Relaxed structures from a DFT study of a vacancy of N next to a vacancy of Si in Si3N4 (P63/m)

They can include metastable forms and reference structures, such as a clean host or a free molecule. Learned potentials proposed many of the starting structures, and made any amorphous part.

A periodic cell (N95Si71, charge +1, net moment 2 μB), relaxed in HSE06:
166
Lattice="0 -13.173 0 11.4082 -6.5865 0 -3.8027 6.5865 11.6245" pbc="T T T"
N 8.613 -15.346 0.725
Si 5.979 -14.426 0.729
Si 10.04 -14.323 0.731
Si 1.874 -13.969 0.728
N 5.239 -12.94 0.724
N 1.355 -11.242 0.724
N 8.951 -11.22 0.729
Si -0.235 -10.505 0.726
Si 7.387 -10.485 0.725
N -0.011 -8.804 0.728
N 7.595 -8.776 0.723
N 4.819 -8.749 0.726
Si 1.575 -8.106 0.736
Si 9.191 -8.124 0.732
Si 6.219 -7.725 0.724
N 1.337 -6.412 0.743
N 9.026 -6.396 0.727
N 5.354 -4.473 0.72
N 0.948 -2.155 0.718
N 10.383 -17.595 2.18
Si 7.89 -15.9 2.213
N 6.326 -15.084 2.208
N 9.963 -13.394 2.184
N 2.338 -13.336 2.19
Si 5.182 -11.976 2.212
Si 9.8 -11.668 2.182
Si 2.213 -11.576 2.203
N 3.806 -10.957 2.164
N 6.585 -10.989 2.182
Si 4.012 -9.228 2.18
N 2.411 -8.577 2.183
N 10.03 -8.573 2.183
N 6.18 -6.791 2.181
Si 8.99 -5.459 2.187
Si 1.427 -5.416 2.187
Si 6.002 -5.065 2.194
N -0.026 -4.423 2.169
N 2.72 -4.403 2.208
N 7.618 -4.41 2.194
Si 0.193 -2.74 2.215
Si 3.566 -3.938 3.533
N 3.81 -2.183 3.523
Si 5.381 -14.682 3.636
Si 10.042 -14.323 3.646
N 5.199 -12.956 3.627
N 1.37 -11.183 3.639
N 8.972 -11.21 3.637
Si -0.225 -10.494 3.638
Si 7.398 -10.493 3.641
N -0.003 -8.79 3.636
N 4.817 -8.757 3.634
N 7.601 -8.78 3.632
Si 1.582 -8.103 3.643
Si 9.196 -8.116 3.641
Si 6.221 -7.736 3.636
N 1.363 -6.404 3.644
N 9.02 -6.391 3.642
N 5.196 -4.582 3.636
N 0.999 -2.161 3.633
Si 2.418 -1.183 3.629
N 8.658 -15.373 3.653
Si 5.184 -12.012 5.093
Si 2.215 -11.656 5.083
N 3.804 -10.977 5.073
N 6.585 -10.995 5.087
Si 4.008 -9.257 5.085
N 2.423 -8.563 5.092
N -1.413 -6.792 5.097
N 6.196 -6.786 5.085
Si 1.405 -5.421 5.063
Si 8.986 -5.435 5.096
Si -1.583 -5.065 5.085
Si 6.008 -5.056 5.083
N 0.006 -4.389 5.085
N 2.802 -4.399 5.074
N 7.609 -4.391 5.095
Si 0.208 -2.676 5.093
Si 7.82 -2.68 5.095
N -1.381 -1.978 5.093
N 6.235 -1.96 5.073
N 2.4 -0.211 5.066
N -1.017 2.172 5.086
N 8.624 -15.343 6.545
N 5.214 -12.969 6.534
N 1.384 -11.203 6.526
N 8.981 -11.209 6.538
Si -0.2 -10.499 6.531
Si 7.398 -10.496 6.538
N 4.817 -8.755 6.534
N 7.603 -8.78 6.542
Si 1.595 -8.094 6.539
Si 9.195 -8.102 6.544
Si -1.379 -7.741 6.545
Si 6.224 -7.735 6.535
N 1.414 -6.373 6.532
N 5.188 -4.606 6.544
Si 3.597 -3.915 6.515
N 1.017 -2.168 6.54
N 3.806 -2.193 6.515
Si 5.395 -1.522 6.53
Si 2.425 -1.157 6.528
N 0.005 -8.778 6.568
N 9.021 -6.377 6.551
Si 5.187 -12.02 7.985
N 3.812 -10.976 7.977
N 6.59 -11.002 7.988
Si 4.015 -9.261 7.98
N 2.423 -8.548 8.007
N -1.404 -6.8 8.013
N 6.196 -6.788 7.99
Si 1.385 -5.421 7.971
Si -1.589 -5.067 7.984
Si 6.02 -5.062 7.99
N -0.001 -4.39 7.997
N 2.787 -4.407 7.983
N 7.615 -4.389 8.007
Si 0.208 -2.672 7.987
Si 7.813 -2.678 7.986
N -1.377 -1.974 7.994
N 6.229 -1.974 7.985
N 2.398 -0.204 7.98
Si -2.402 1.167 8.005
Si 2.224 1.521 7.974
N -0.997 2.189 7.979
Si 7.381 -10.489 9.435
N 4.853 -8.782 9.425
Si 1.586 -8.088 9.448
Si 6.236 -7.734 9.436
N 1.388 -6.37 9.444
N -2.432 -4.593 9.431
N 5.175 -4.617 9.445
Si 3.595 -3.907 9.428
N 1.012 -2.17 9.441
N 3.795 -2.194 9.434
Si -2.211 -1.529 9.445
Si 5.384 -1.526 9.43
Si 2.416 -1.153 9.432
N -2.411 0.193 9.449
N 5.216 0.198 9.436
N 1.412 2.001 9.42
Si -0.184 2.664 9.448
N 7.605 -8.781 9.45
Si -1.394 -7.761 9.453
N -2.794 4.406 9.453
N 0 -8.78 9.592
N -1.012 1.972 10.748
Si 5.19 -12.045 10.892
N 3.817 -10.997 10.877
N 6.582 -11.006 10.893
Si 4.087 -9.314 10.867
N 2.522 -8.498 10.872
N 6.178 -6.8 10.898
N -1.467 -6.747 10.886
Si 1.379 -5.388 10.862
Si 5.988 -5.076 10.904
Si -1.591 -4.986 10.87
N 0.003 -4.37 10.907
N 2.784 -4.404 10.89
N 7.582 -4.404 10.919
Si 7.771 -2.71 10.866
Si 0.211 -2.641 10.898
N -1.39 -1.99 10.906
N 6.212 -1.979 10.889
N 2.376 -0.207 10.885
Si -2.464 1.117 10.93
Si 2.208 1.515 10.879

A periodic cell (N95Si71, net moment 1 μB), relaxed in HSE06:
166
Lattice="0 -13.173 0 11.4082 -6.5865 0 -3.8027 6.5865 11.6245" pbc="T T T"
N 8.598 -15.312 0.722
Si 5.954 -14.402 0.724
Si 10.034 -14.308 0.724
N 5.279 -12.911 0.726
N 1.379 -11.168 0.725
N 8.955 -11.203 0.726
Si -0.185 -10.499 0.725
Si 7.368 -10.49 0.725
N -0.012 -8.767 0.725
N 7.612 -8.778 0.724
N 4.815 -8.725 0.725
Si 1.587 -8.116 0.724
Si 9.211 -8.111 0.723
Si 6.234 -7.745 0.724
N 1.407 -6.367 0.723
N 9.025 -6.384 0.723
N 5.184 -4.653 0.721
Si 3.527 -4.538 0.721
N 1.054 -2.403 0.724
N 10.379 -17.557 2.177
Si 7.876 -15.885 2.2
N 6.285 -15.122 2.187
N 9.989 -13.367 2.177
Si 5.129 -11.972 2.214
Si 2.199 -11.717 2.174
Si 9.788 -11.64 2.185
N 6.568 -10.982 2.186
N 3.785 -10.937 2.169
Si 4.005 -9.243 2.175
N 2.43 -8.514 2.179
N 10.04 -8.54 2.183
N 6.203 -6.795 2.18
Si 1.295 -5.464 2.209
Si 9.017 -5.443 2.175
Si 6.048 -5.086 2.208
N 2.788 -4.52 2.204
N -0.027 -4.387 2.196
N 7.619 -4.403 2.162
Si 0.221 -2.657 2.195
N 2.454 -13.326 2.257
N 3.811 -2.213 3.544
N 8.638 -15.353 3.637
Si 5.371 -14.675 3.631
Si 10.034 -14.316 3.638
N 5.242 -12.957 3.636
N 8.966 -11.202 3.641
N 1.376 -11.146 3.639
Si -0.202 -10.491 3.635
Si 7.384 -10.492 3.639
N -0.009 -8.773 3.629
N 7.608 -8.776 3.633
N 4.816 -8.75 3.632
Si 1.585 -8.121 3.639
Si 9.202 -8.103 3.636
Si 6.224 -7.747 3.639
N 1.369 -6.396 3.649
N 9.017 -6.377 3.63
N 5.192 -4.614 3.624
Si 3.607 -3.907 3.636
N 1.037 -2.21 3.644
Si 2.414 -1.118 3.557
Si 5.185 -12.014 5.093
Si 2.205 -11.681 5.056
N 3.801 -10.984 5.083
N 6.581 -10.984 5.093
Si 4.008 -9.27 5.08
N 2.43 -8.551 5.089
N -1.418 -6.793 5.085
N 6.196 -6.79 5.085
Si 1.371 -5.433 5.093
Si 8.99 -5.427 5.081
Si -1.598 -5.067 5.099
Si 6.017 -5.068 5.091
N -0.006 -4.395 5.093
N 2.789 -4.422 5.072
N 7.603 -4.39 5.07
Si 0.22 -2.677 5.087
Si 7.812 -2.674 5.087
N -1.371 -1.969 5.085
N 6.223 -1.972 5.069
N 2.392 -0.228 5.096
N -1.024 2.182 5.085
N 8.62 -15.357 6.528
N 5.222 -12.969 6.54
N 1.378 -11.211 6.529
N 8.979 -11.207 6.547
Si -0.203 -10.505 6.533
Si 7.401 -10.497 6.544
N 0 -8.788 6.547
N 4.815 -8.759 6.533
N 7.606 -8.777 6.54
Si 1.589 -8.11 6.541
Si 9.2 -8.106 6.535
Si -1.386 -7.744 6.544
Si 6.222 -7.743 6.537
N 1.416 -6.385 6.539
N 9.012 -6.379 6.528
N 5.174 -4.614 6.532
Si 3.587 -3.909 6.531
N 1.02 -2.193 6.547
N 3.803 -2.199 6.521
Si 5.393 -1.521 6.532
Si 2.414 -1.16 6.528
Si 5.19 -12.014 7.987
N 3.803 -10.977 7.994
N 6.579 -10.984 7.992
Si 4.01 -9.262 7.98
N 2.421 -8.559 8.003
N -1.41 -6.815 7.977
N 6.183 -6.785 7.985
Si 1.376 -5.43 7.985
Si -1.601 -5.094 8.017
Si 6.009 -5.06 7.986
N -0.005 -4.401 7.999
N 2.778 -4.404 7.982
N 7.6 -4.392 7.977
Si 0.207 -2.687 7.994
Si 7.824 -2.672 7.989
N -1.37 -1.96 7.987
N 6.231 -1.973 7.983
N 2.397 -0.211 7.989
Si -2.429 1.156 7.976
Si 2.217 1.51 7.968
N -1.011 2.164 7.994
Si 7.403 -10.489 9.44
N 4.835 -8.764 9.43
N 7.596 -8.77 9.447
Si 1.569 -8.09 9.441
Si 6.231 -7.728 9.435
N 1.439 -6.373 9.441
N -2.429 -4.561 9.436
N 5.162 -4.614 9.437
Si 3.578 -3.905 9.437
N 1.014 -2.168 9.444
N 3.804 -2.192 9.438
Si -2.216 -1.532 9.434
Si 5.397 -1.517 9.434
Si 2.419 -1.162 9.432
N -2.436 0.193 9.42
N 5.218 0.209 9.44
N 1.392 1.97 9.44
Si -0.192 2.677 9.43
N -2.766 4.378 9.429
N 0.009 -8.801 9.526
Si -1.387 -7.705 9.516
N -1.349 -6.741 10.816
Si 5.215 -12.03 10.894
N 3.817 -10.989 10.905
N 6.575 -10.969 10.898
Si 4.073 -9.299 10.869
N 2.483 -8.536 10.885
N 6.186 -6.78 10.894
Si 1.325 -5.387 10.863
Si -1.604 -5.132 10.9
Si 5.985 -5.053 10.893
N -0.019 -4.352 10.909
N 2.765 -4.397 10.889
N 7.578 -4.387 10.876
Si 0.202 -2.657 10.9
Si 7.826 -2.656 10.878
N 6.236 -1.954 10.887
N -1.372 -1.927 10.895
N 2.401 -0.209 10.892
Si -2.508 1.124 10.862
Si 2.246 1.499 10.857
N -1.014 2.066 10.862

A periodic cell (N95Si71, net moment 1 μB), relaxed in HSE06:
166
Lattice="0 -13.173 0 11.4082 -6.5865 0 -3.8027 6.5865 11.6245" pbc="T T T"
Si 7.244 -10.6 0.648
N 7.538 -8.856 0.57
N 8.637 -15.35 0.728
Si 5.403 -14.698 0.745
Si 10.026 -14.311 0.704
N 1.395 -11.184 0.707
N 8.903 -11.231 0.693
Si -0.222 -10.529 0.695
N -0.009 -8.796 0.681
N 4.821 -8.76 0.742
Si 9.162 -8.194 0.667
Si 1.6 -8.133 0.717
Si 6.21 -7.733 0.712
N 8.966 -6.456 0.723
N 1.427 -6.405 0.726
Si 3.582 -3.896 0.731
N 1.044 -2.165 0.741
N 3.806 -2.185 0.731
Si 2.438 -1.134 0.728
N 5.225 -12.978 0.764
N 5.174 -4.572 0.751
N 10.393 -17.619 2.155
Si 7.825 -15.858 2.18
N 6.236 -15.158 2.198
N 2.394 -13.369 2.182
N 9.996 -13.376 2.165
Si 5.173 -12.032 2.216
Si 9.773 -11.651 2.155
Si 2.206 -11.645 2.173
N 3.798 -10.982 2.19
N 6.565 -11.009 2.212
Si 4.011 -9.269 2.188
N 2.422 -8.571 2.181
N 9.997 -8.589 2.155
N 6.207 -6.798 2.177
Si 8.984 -5.47 2.166
Si 1.362 -5.44 2.175
Si 6.02 -5.066 2.18
N -0.028 -4.397 2.158
N 2.765 -4.41 2.17
N 7.618 -4.406 2.174
Si 0.193 -2.679 2.169
N 8.627 -15.352 3.631
Si 10.026 -14.324 3.622
N 1.369 -11.196 3.622
N 8.969 -11.207 3.629
Si -0.22 -10.504 3.613
Si 7.385 -10.503 3.639
N -0.006 -8.785 3.615
N 4.817 -8.759 3.638
N 7.597 -8.787 3.621
Si 1.589 -8.109 3.633
Si 9.193 -8.122 3.621
Si 6.222 -7.743 3.634
N 1.403 -6.382 3.636
N 9.02 -6.396 3.631
N 5.177 -4.624 3.629
Si 3.587 -3.918 3.615
N 1.001 -2.171 3.623
N 3.797 -2.199 3.64
Si 2.413 -1.155 3.628
Si 5.395 -14.705 3.652
N 5.202 -12.983 3.659
Si 5.181 -12.03 5.103
Si 2.209 -11.639 5.073
N 3.807 -10.978 5.091
N 6.583 -11.005 5.105
Si 4.017 -9.259 5.094
N 2.432 -8.55 5.09
N -1.407 -6.782 5.074
N 6.204 -6.792 5.091
Si 1.389 -5.433 5.098
Si 8.987 -5.442 5.082
Si -1.595 -5.059 5.08
Si 6.009 -5.067 5.085
N 0.002 -4.396 5.092
N 2.789 -4.406 5.06
N 7.605 -4.396 5.088
Si 0.211 -2.684 5.082
Si 7.82 -2.677 5.086
N -1.381 -1.992 5.081
N 6.23 -1.979 5.104
N 2.379 -0.197 5.076
N -1.026 2.178 5.072
N 8.66 -15.341 6.52
N 5.199 -12.996 6.548
N 8.979 -11.193 6.544
N 1.374 -11.148 6.509
Si -0.218 -10.477 6.519
N 0.006 -8.767 6.534
N 4.829 -8.751 6.546
Si 1.599 -8.103 6.549
Si 9.209 -8.129 6.544
Si -1.36 -7.719 6.53
N 9.043 -6.401 6.533
N 5.167 -4.612 6.539
Si 3.591 -3.888 6.515
N 1.04 -2.191 6.531
Si 2.413 -1.126 6.536
Si 7.375 -10.517 6.567
N 7.598 -8.786 6.579
Si 6.223 -7.718 6.558
N 1.407 -6.383 6.561
N 3.795 -2.176 6.592
Si 5.411 -1.545 6.583
N 2.726 -4.334 7.924
N 2.287 -0.133 7.949
Si 5.114 -12.075 7.998
N 6.564 -11.075 8.024
N 3.793 -10.958 7.974
Si 4.021 -9.249 7.997
N 2.442 -8.531 8.006
N -1.389 -6.769 7.99
N 6.161 -6.741 8.016
Si 1.388 -5.413 8.017
Si -1.581 -5.043 7.994
Si 6.035 -4.991 8
N 0.013 -4.371 8.02
N 7.671 -4.418 7.964
Si 0.267 -2.662 8.008
Si 7.904 -2.711 7.97
N 6.286 -2.109 7.965
N -1.335 -1.973 7.999
Si -2.375 1.13 7.988
Si 2.186 1.586 7.971
N -0.997 2.192 7.988
N 7.6 -8.797 9.444
N 0.036 -8.726 9.447
Si -1.361 -7.714 9.447
Si 6.227 -7.727 9.444
N 5.327 -4.259 9.444
Si 5.43 -2.458 9.438
N 1.172 -2.176 9.449
Si -2.201 -1.546 9.441
N 4.218 -1.231 9.431
Si 2.47 -0.987 9.44
N 4.928 0.085 9.442
N -2.359 0.182 9.441
N 1.383 2.033 9.443
Si -0.2 2.727 9.44
N -2.731 4.393 9.445
Si 7.383 -10.529 9.453
N 4.834 -8.766 9.45
Si 1.638 -8.051 9.473
N 1.572 -6.3 9.509
N -2.403 -4.591 9.453
N 6.559 -11.092 10.875
N 3.795 -10.97 10.918
Si 4.027 -9.263 10.905
N 2.448 -8.548 10.919
N -1.388 -6.768 10.899
N 6.165 -6.747 10.869
Si -1.529 -5.039 10.894
Si 6.025 -4.996 10.888
N 0.087 -4.367 10.9
N 7.663 -4.42 10.928
Si 0.266 -2.651 10.89
N 6.275 -2.12 10.918
N -1.34 -1.981 10.884
N 2.288 -0.137 10.932
Si -2.382 1.128 10.897
Si 5.108 1.074 10.901
Si 2.185 1.581 10.913
N -1.002 2.189 10.888
Si -3.513 3.874 10.917
Si 1.549 -5.334 11.004

A periodic cell (N95Si71, charge -1), relaxed in HSE06:
166
Lattice="0 -13.173 0 11.4082 -6.5865 0 -3.8027 6.5865 11.6245" pbc="T T T"
N 8.597 -15.323 0.726
Si 5.951 -14.401 0.727
Si 10.03 -14.313 0.727
N 5.284 -12.908 0.729
N 1.383 -11.182 0.726
N 8.942 -11.219 0.729
Si -0.181 -10.509 0.727
Si 7.36 -10.497 0.728
N -0.013 -8.775 0.726
N 7.607 -8.784 0.726
N 4.81 -8.69 0.725
Si 1.581 -8.11 0.724
Si 9.221 -8.131 0.725
Si 6.246 -7.74 0.724
N 1.397 -6.369 0.723
N 9.022 -6.394 0.725
N 5.174 -4.647 0.721
Si 3.511 -4.515 0.721
N 1.031 -2.296 0.726
Si 0.253 -2.652 2.113
N 10.377 -17.563 2.177
Si 7.875 -15.889 2.204
N 6.286 -15.123 2.19
N 9.977 -13.377 2.18
Si 5.107 -11.979 2.22
Si 2.225 -11.702 2.178
Si 9.788 -11.64 2.191
N 6.555 -10.983 2.191
N 3.795 -10.903 2.166
Si 4.009 -9.217 2.172
N 10.023 -8.572 2.188
N 2.426 -8.51 2.178
N 6.209 -6.791 2.183
Si 1.276 -5.46 2.209
Si 9.015 -5.454 2.175
Si 6.043 -5.084 2.207
N 2.786 -4.533 2.21
N -0.042 -4.404 2.228
N 7.617 -4.407 2.164
N 2.606 -13.272 2.305
Si 2.422 -1.12 3.543
N 8.636 -15.361 3.645
Si 5.372 -14.676 3.637
Si 10.03 -14.319 3.64
N 5.268 -12.958 3.648
N 1.373 -11.151 3.637
N 8.952 -11.215 3.648
Si -0.203 -10.495 3.634
Si 7.377 -10.496 3.639
N -0.012 -8.777 3.63
N 7.601 -8.781 3.642
N 4.812 -8.733 3.636
Si 1.582 -8.121 3.64
Si 9.204 -8.119 3.626
Si 6.229 -7.744 3.642
N 9.015 -6.386 3.63
N 5.191 -4.619 3.628
Si 3.602 -3.912 3.636
N 1.037 -2.198 3.62
N 3.817 -2.221 3.551
N 1.37 -6.4 3.652
Si 2.208 -11.693 5.05
Si 5.19 -12.017 5.099
N 3.803 -10.989 5.081
N 6.577 -10.979 5.102
Si 4.008 -9.273 5.079
N 2.428 -8.558 5.09
N -1.418 -6.797 5.088
N 6.198 -6.79 5.091
Si 1.367 -5.435 5.092
Si 8.989 -5.435 5.079
Si -1.599 -5.068 5.1
Si 6.017 -5.07 5.094
N -0.006 -4.394 5.1
N 2.789 -4.427 5.075
N 7.604 -4.396 5.071
Si 0.225 -2.672 5.06
Si 7.812 -2.68 5.099
N -1.372 -1.974 5.083
N 6.224 -1.978 5.076
N 2.389 -0.236 5.099
N -1.024 2.176 5.084
N 8.619 -15.364 6.54
N 5.226 -12.973 6.546
N 1.38 -11.215 6.525
Si -0.202 -10.51 6.531
Si 7.403 -10.5 6.55
N -0.001 -8.794 6.544
N 4.815 -8.761 6.534
N 7.606 -8.78 6.546
Si 1.587 -8.115 6.541
Si 9.203 -8.111 6.532
Si -1.39 -7.75 6.547
Si 6.224 -7.745 6.541
N 1.417 -6.389 6.539
N 9.012 -6.383 6.529
N 5.172 -4.617 6.535
Si 3.586 -3.91 6.532
N 1.017 -2.197 6.54
N 3.804 -2.201 6.523
Si 5.394 -1.527 6.541
Si 2.41 -1.166 6.526
N 8.979 -11.213 6.554
Si 5.191 -12.022 7.994
N 3.805 -10.982 7.994
N 6.578 -10.988 7.996
Si 4.009 -9.267 7.98
N 2.422 -8.565 8.002
N -1.413 -6.824 7.976
N 6.183 -6.787 7.988
Si 1.379 -5.434 7.985
Si -1.599 -5.106 8.025
Si 6.008 -5.058 7.993
N -0.005 -4.407 8.007
N 2.772 -4.4 7.979
N 7.6 -4.39 7.975
Si 0.206 -2.691 7.988
Si 7.83 -2.667 8.02
N -1.372 -1.967 7.986
N 6.23 -1.979 7.99
N 2.399 -0.212 7.986
Si -2.433 1.154 7.977
Si 2.217 1.507 7.966
N -1.01 2.157 7.991
Si 7.402 -10.493 9.445
N 4.833 -8.77 9.431
N 7.594 -8.774 9.448
Si 1.569 -8.092 9.442
Si 6.229 -7.73 9.44
N 1.466 -6.374 9.435
N -2.432 -4.566 9.441
N 5.147 -4.626 9.436
Si 3.57 -3.91 9.442
N 1.009 -2.153 9.437
N 3.798 -2.196 9.433
Si -2.219 -1.532 9.433
Si 5.399 -1.534 9.448
Si 2.423 -1.16 9.43
N -2.436 0.188 9.417
N 5.217 0.2 9.444
N 1.392 1.966 9.437
Si -0.196 2.671 9.43
N 0.015 -8.81 9.521
Si -1.379 -7.707 9.531
N -2.767 4.39 9.457
N -1.196 -6.686 10.77
N 7.563 -4.403 10.846
Si 5.213 -12.04 10.899
N 3.815 -10.993 10.906
N 6.573 -10.975 10.901
Si 4.072 -9.303 10.873
N 2.483 -8.538 10.889
N 6.174 -6.789 10.898
Si 1.302 -5.394 10.861
Si -1.579 -5.116 10.898
Si 5.985 -5.052 10.894
N 2.752 -4.398 10.89
N -0.009 -4.318 10.916
Si 0.206 -2.632 10.9
N 6.219 -1.986 10.887
N -1.377 -1.922 10.895
N 2.407 -0.206 10.891
Si -2.526 1.127 10.861
Si 2.241 1.5 10.859
N -1.016 2.052 10.856
Si -3.55 3.936 10.964

A periodic cell (N95Si71, charge -2, net moment 1 μB), relaxed in HSE06:
166
Lattice="0 -13.173 0 11.4082 -6.5865 0 -3.8027 6.5865 11.6245" pbc="T T T"
Si 7.254 -10.586 0.648
N 8.63 -15.336 0.731
Si 5.402 -14.689 0.745
Si 10.023 -14.309 0.714
N 1.402 -11.178 0.718
N 8.906 -11.246 0.689
Si -0.204 -10.496 0.712
N -0.005 -8.77 0.724
N 7.546 -8.846 0.667
N 4.807 -8.749 0.734
Si 9.155 -8.167 0.659
Si 1.593 -8.111 0.731
Si 6.217 -7.74 0.708
N 1.44 -6.387 0.732
N 9.011 -6.426 0.705
N 5.185 -4.593 0.735
Si 3.6 -3.901 0.728
N 3.805 -2.185 0.728
N 1.019 -2.149 0.727
Si 2.43 -1.138 0.724
N 5.224 -12.97 0.771
N 9.999 -8.577 2.149
Si 9 -5.458 2.147
N 10.403 -17.597 2.167
Si 7.825 -15.852 2.181
N 6.237 -15.151 2.199
N 2.396 -13.367 2.178
N 9.997 -13.368 2.173
Si 5.179 -12.026 2.223
Si 2.214 -11.642 2.178
Si 9.776 -11.643 2.154
N 3.804 -10.975 2.199
N 6.571 -11.007 2.214
Si 4.012 -9.26 2.187
N 2.425 -8.559 2.189
N 6.205 -6.792 2.17
Si 1.369 -5.424 2.182
Si 6.029 -5.062 2.174
N -0.025 -4.387 2.161
N 2.776 -4.403 2.17
N 7.626 -4.399 2.174
Si 0.188 -2.666 2.166
N 8.631 -15.345 3.632
Si 10.029 -14.317 3.628
N 1.378 -11.191 3.628
N 8.973 -11.199 3.629
Si -0.21 -10.493 3.622
Si 7.389 -10.492 3.637
N 0 -8.775 3.627
N 7.598 -8.776 3.623
N 4.817 -8.748 3.637
Si 1.592 -8.093 3.642
Si 9.192 -8.112 3.61
Si 6.225 -7.732 3.629
N 1.403 -6.37 3.639
N 9.029 -6.384 3.621
N 5.189 -4.61 3.619
Si 3.594 -3.913 3.629
N 1.003 -2.159 3.615
N 3.801 -2.193 3.617
Si 2.421 -1.151 3.629
Si 5.396 -14.699 3.657
N 5.208 -12.974 3.668
Si 5.196 -12.024 5.124
Si 2.22 -11.643 5.08
N 3.815 -10.973 5.088
N 6.589 -10.984 5.098
Si 4.017 -9.254 5.095
N 2.43 -8.546 5.094
N -1.411 -6.779 5.079
N 6.206 -6.78 5.081
Si 1.403 -5.417 5.114
Si 8.994 -5.431 5.074
Si -1.585 -5.051 5.082
Si 6.011 -5.049 5.086
N 0.007 -4.382 5.082
N 2.804 -4.409 5.061
N 7.616 -4.388 5.072
Si 0.211 -2.666 5.079
Si 7.816 -2.668 5.088
N -1.387 -1.985 5.064
N 6.237 -1.966 5.103
N 2.387 -0.194 5.074
N -1.013 2.183 5.078
N 8.641 -15.332 6.53
N 1.386 -11.17 6.521
N 8.983 -11.191 6.537
Si -0.198 -10.482 6.527
N 0.005 -8.771 6.536
N 7.604 -8.763 6.543
N 4.823 -8.739 6.542
Si 9.21 -8.116 6.531
Si -1.367 -7.722 6.537
Si 6.223 -7.715 6.545
N 9.058 -6.387 6.525
N 5.188 -4.604 6.526
N 3.804 -2.17 6.509
N 0.998 -2.138 6.52
Si 2.423 -1.147 6.536
N 5.244 -12.971 6.567
Si 7.393 -10.487 6.554
Si 1.594 -8.08 6.555
N 1.379 -6.378 6.558
Si 3.565 -3.903 6.586
Si 5.393 -1.53 6.587
N 7.68 -4.417 7.949
N 2.71 -4.309 7.911
N 3.808 -10.956 7.961
N 6.593 -10.985 7.999
Si 4.014 -9.253 7.996
N 2.437 -8.521 8.009
N -1.419 -6.781 7.994
N 6.181 -6.759 8.004
Si 1.465 -5.352 8.016
Si -1.583 -5.051 7.996
Si 6.04 -5.015 7.98
N -0.007 -4.396 8.016
Si 0.246 -2.694 7.989
Si 7.86 -2.704 7.975
N 6.226 -2.147 7.975
N -1.366 -1.989 7.982
N 2.334 -0.168 7.965
Si -2.366 1.142 7.984
Si 2.223 1.55 7.979
N -0.981 2.19 7.991
Si 5.185 -12.05 8.055
N 7.606 -8.775 9.446
N 0.032 -8.731 9.448
Si -1.374 -7.725 9.446
Si 6.226 -7.73 9.44
N 5.379 -4.36 9.441
Si 5.339 -2.568 9.426
N 0.999 -2.124 9.448
N 3.772 -2.049 9.435
Si -2.201 -1.536 9.433
Si 2.401 -1.099 9.429
N -2.341 0.195 9.44
N 5.175 0.215 9.446
N 1.4 2.01 9.441
Si -0.175 2.718 9.44
N -2.758 4.397 9.446
Si 7.393 -10.505 9.454
N 4.825 -8.755 9.451
Si 1.631 -8.027 9.474
N 1.538 -6.294 9.523
N -2.409 -4.597 9.458
Si 5.18 1.107 10.845
N 3.808 -10.968 10.933
N 6.587 -10.998 10.906
Si 4.022 -9.268 10.905
N 2.443 -8.542 10.92
N -1.398 -6.773 10.898
N 6.184 -6.764 10.878
Si -1.535 -5.042 10.895
Si 6.044 -5.022 10.886
N 0.073 -4.364 10.92
N 7.674 -4.418 10.944
Si 0.216 -2.645 10.892
N 6.207 -2.163 10.901
N -1.383 -1.982 10.901
N 2.337 -0.177 10.906
Si -2.369 1.141 10.897
Si 2.221 1.545 10.9
N -0.984 2.188 10.887
Si -3.559 3.884 10.907
Si 1.54 -5.328 10.997
